Relaxed structures: C2/c YNbO4(010) on 4H SiC(11-20)

2 cells of YNbO4(010) on 1 of SiC(11-20), with [101] along [1-100]; the film is strained by +4.1% and −3.7% in the plane and +0.4% along its normal. The learned potential PET-MAD placed the film on the substrate, for up to three pairs of terminations. DFT then relaxed up to 6 Å on each side of the interface, with the rest of the substrate held and the rest of the film rigid, and the same atoms of each slab alone.

The interface (48 C, 16 Nb, 64 O, 48 Si and 16 Y atoms), relaxed in r2SCAN+rVV10:
192
Lattice="5.3243 0 0 0 10.0628 0 0 0 53.76" pbc="T T F"
C 2.645 1.851 7.318
C 2.679 6.88 7.322
C 0.902 4.351 7.4
C 4.418 9.383 7.401
Si 2.85 0.123 7.56
Si 1.081 2.62 7.587
Si 2.468 5.153 7.563
Si 4.242 7.652 7.589
Si 3.545 2.509 8.809
Si 5.302 5.022 8.835
Si 1.777 7.544 8.81
Si 0.018 10.053 8.837
C 5.302 1.866 8.856
C 3.55 4.388 8.854
C 0.02 6.898 8.856
C 1.769 9.423 8.853
C 2.665 1.886 10.394
Si 0.885 2.518 10.425
C 0.871 4.41 10.406
Si 2.649 5.029 10.421
C 2.658 6.919 10.393
Si 4.438 7.549 10.425
C 4.45 9.441 10.409
Si 2.672 10.06 10.421
C 5.322 1.882 11.945
Si 3.547 2.513 11.938
C 3.547 4.406 11.942
Si 5.322 5.027 11.944
C 0.002 6.913 11.945
Si 1.776 7.545 11.938
C 1.777 9.437 11.942
Si 0.002 10.059 11.945
C 2.662 1.884 13.479
Si 0.887 2.515 13.479
C 0.887 4.407 13.479
Si 2.662 5.03 13.479
C 2.662 6.916 13.479
Si 4.437 7.546 13.479
C 4.437 9.438 13.479
Si 2.662 10.062 13.479
C 0 1.884 15.016
Si 3.549 2.515 15.016
C 3.549 4.407 15.016
Si 0 5.03 15.016
C 0 6.916 15.016
Si 1.775 7.546 15.016
C 1.775 9.438 15.016
Si 0 10.062 15.016
C 2.662 1.884 16.553
Si 0.887 2.515 16.553
C 0.887 4.407 16.553
Si 2.662 5.03 16.553
C 2.662 6.916 16.553
Si 4.437 7.546 16.553
C 4.437 9.438 16.553
Si 2.662 10.062 16.553
C 0 1.884 18.09
Si 3.549 2.515 18.09
C 3.549 4.407 18.09
Si 0 5.03 18.09
C 0 6.916 18.09
Si 1.775 7.546 18.09
C 1.775 9.438 18.09
Si 0 10.062 18.09
Si 2.665 -0.001 19.624
C 2.654 1.885 19.629
Si 0.878 2.515 19.639
C 0.884 4.407 19.628
Si 2.66 5.028 19.624
C 2.667 6.914 19.62
Si 4.442 7.545 19.633
C 4.441 9.438 19.629
Si 1.784 7.551 21.143
C 5.303 1.883 21.19
Si 3.526 2.52 21.166
C 3.541 4.407 21.155
Si 5.317 5.026 21.161
C 0.009 6.918 21.181
C 1.792 9.442 21.157
Si 0.013 10.059 21.161
Si 2.68 0.002 22.715
C 2.62 1.885 22.71
C 0.884 4.397 22.702
Si 2.661 5.012 22.713
C 2.695 6.9 22.666
Si 4.446 7.552 22.736
C 4.457 9.447 22.709
Si 0.837 2.508 22.756
Si 1.761 7.584 24.075
Si 3.49 2.581 24.198
C 3.558 4.403 24.2
Si 5.269 5.033 24.178
C 1.822 9.423 24.203
Si 0.113 10.042 24.19
C 0.032 6.906 24.25
C 5.235 1.867 24.363
O 2.496 2.113 25.538
O 0.641 4.404 25.579
O 2.152 7.045 25.622
O 4.789 9.247 25.559
Y 2.958 0.052 26.374
Nb 0.703 2.529 26.376
Y 2.841 5.113 26.43
Nb 0.302 7.622 26.383
O 4.587 1.668 27.194
O 4.259 6.744 27.238
O 1.436 8.841 27.406
O 1.611 3.733 27.671
O 1.665 1.218 27.904
O 1.443 6.295 27.986
O 4.254 4.237 28.089
O 4.168 9.281 28.165
Nb 0.314 0.136 28.871
Nb 0.299 5.125 28.992
Y 2.964 2.676 29.138
Y 2.905 7.693 29.108
O 4.795 1.428 29.935
O 4.712 6.44 29.987
O 1.16 8.988 30.015
O 1.191 3.962 30.149
O 2.06 1.389 30.852
O 3.829 3.917 30.851
O 2.06 6.42 30.852
O 3.829 8.948 30.851
Y 0.281 2.653 31.777
Y 0.281 7.684 31.777
Nb 2.945 0.137 31.91
Nb 2.945 5.168 31.91
O 4.264 1.13 32.825
O 1.627 4.173 32.827
O 4.264 6.162 32.825
O 1.627 9.205 32.827
O 1.629 1.657 33.532
O 4.262 3.645 33.535
O 1.629 6.689 33.532
O 4.262 8.677 33.535
Nb 2.944 2.652 34.452
Nb 2.944 7.684 34.452
Y 0.283 0.137 34.582
Y 0.283 5.168 34.582
O 3.829 1.398 35.506
O 2.06 3.909 35.506
O 3.829 6.429 35.506
O 2.06 8.94 35.506
O 1.167 1.401 36.337
O 4.722 3.904 36.337
O 1.167 6.432 36.337
O 4.722 8.936 36.337
Y 2.944 0.137 37.262
Y 2.944 5.168 37.262
Nb 0.282 2.653 37.395
Nb 0.282 7.684 37.395
O 4.289 1.658 38.312
O 1.601 3.646 38.31
O 4.289 6.689 38.312
O 1.601 8.677 38.31
O 1.6 1.13 39.02
O 4.291 4.173 39.017
O 1.6 6.161 39.02
O 4.291 9.205 39.017
Nb 0.282 0.137 39.937
Nb 0.282 5.168 39.937
Y 2.945 2.653 40.068
Y 2.945 7.684 40.068
O 4.722 1.393 40.992
O 1.167 3.913 40.991
O 4.722 6.424 40.992
O 1.167 8.945 40.991
O 2.051 1.408 41.839
O 3.838 3.897 41.837
O 2.051 6.44 41.839
O 3.838 8.928 41.837
Y 0.282 2.653 42.762
Y 0.282 7.685 42.762
Nb 2.945 0.137 42.868
Nb 2.945 5.168 42.868
O 4.262 1.137 43.769
O 1.63 4.167 43.77
O 4.262 6.168 43.769
O 1.63 9.198 43.77
O 1.611 1.61 44.573
O 4.282 3.697 44.572
O 1.611 6.641 44.573
O 4.282 8.728 44.572
Y 0.283 0.138 45.495
Nb 2.944 2.655 45.468
Y 0.283 5.17 45.495
Nb 2.944 7.687 45.468
O 4.006 1.532 46.457
O 1.888 3.785 46.457
O 4.006 6.563 46.457
O 1.888 8.816 46.457

The strained slab of C2/c YNbO4(010) alone (16 Nb, 64 O and 16 Y atoms), relaxed in r2SCAN+rVV10:
96
Lattice="5.3243 0 0 0 10.0628 0 0 0 34.56" pbc="T T F"
O 1.319 1.516 6.765
O 4.542 3.752 6.765
O 1.319 6.547 6.765
O 4.543 8.784 6.765
Y 2.931 0.119 7.7
Y 2.931 5.15 7.7
Nb 0.269 2.634 7.766
Nb 0.269 7.666 7.766
O 4.257 1.572 8.647
O 1.605 3.698 8.645
O 4.258 6.603 8.647
O 1.605 8.729 8.645
O 1.573 1.138 9.436
O 4.286 4.132 9.435
O 1.573 6.17 9.436
O 4.286 9.164 9.435
Nb 0.266 0.122 10.336
Nb 0.265 5.154 10.336
Y 2.928 2.637 10.447
Y 2.928 7.669 10.447
O 4.693 1.387 11.371
O 1.163 3.889 11.371
O 4.693 6.418 11.371
O 1.163 8.92 11.371
O 2.043 1.374 12.211
O 3.812 3.902 12.211
O 2.043 6.406 12.211
O 3.812 8.934 12.211
Y 0.265 2.639 13.136
Y 0.265 7.67 13.136
Nb 2.928 0.123 13.269
Nb 2.928 5.154 13.269
O 4.247 1.116 14.184
O 1.61 4.159 14.186
O 4.247 6.147 14.184
O 1.61 9.19 14.186
O 1.612 1.643 14.891
O 4.245 3.631 14.894
O 1.612 6.675 14.891
O 4.245 8.662 14.894
Nb 2.927 2.638 15.811
Nb 2.927 7.67 15.811
Y 0.266 0.123 15.942
Y 0.266 5.154 15.942
O 3.813 1.383 16.865
O 2.043 3.894 16.866
O 3.813 6.415 16.865
O 2.043 8.926 16.866
O 1.15 1.387 17.696
O 4.705 3.89 17.696
O 1.15 6.418 17.696
O 4.705 8.921 17.696
Y 2.927 0.123 18.622
Y 2.927 5.154 18.622
Nb 0.265 2.639 18.755
Nb 0.265 7.67 18.755
O 4.272 1.643 19.671
O 1.585 3.632 19.67
O 4.272 6.675 19.671
O 1.585 8.663 19.67
O 1.583 1.115 20.379
O 4.274 4.159 20.376
O 1.583 6.147 20.379
O 4.274 9.19 20.376
Nb 0.265 0.122 21.297
Nb 0.265 5.154 21.297
Y 2.928 2.638 21.427
Y 2.928 7.67 21.427
O 4.705 1.379 22.351
O 1.15 3.899 22.35
O 4.705 6.41 22.351
O 1.15 8.93 22.35
O 2.034 1.394 23.198
O 3.821 3.883 23.196
O 2.034 6.426 23.198
O 3.821 8.914 23.196
Y 0.265 2.639 24.122
Y 0.265 7.67 24.122
Nb 2.928 0.123 24.227
Nb 2.928 5.154 24.227
O 4.245 1.122 25.128
O 1.613 4.152 25.129
O 4.245 6.154 25.128
O 1.613 9.184 25.129
O 1.595 1.596 25.932
O 4.265 3.683 25.931
O 1.595 6.627 25.932
O 4.265 8.714 25.931
Nb 2.927 2.641 26.827
Nb 2.927 7.672 26.827
Y 0.266 0.124 26.855
Y 0.266 5.156 26.855
O 3.989 1.518 27.816
O 1.871 3.77 27.816
O 3.989 6.549 27.816
O 1.871 8.802 27.816
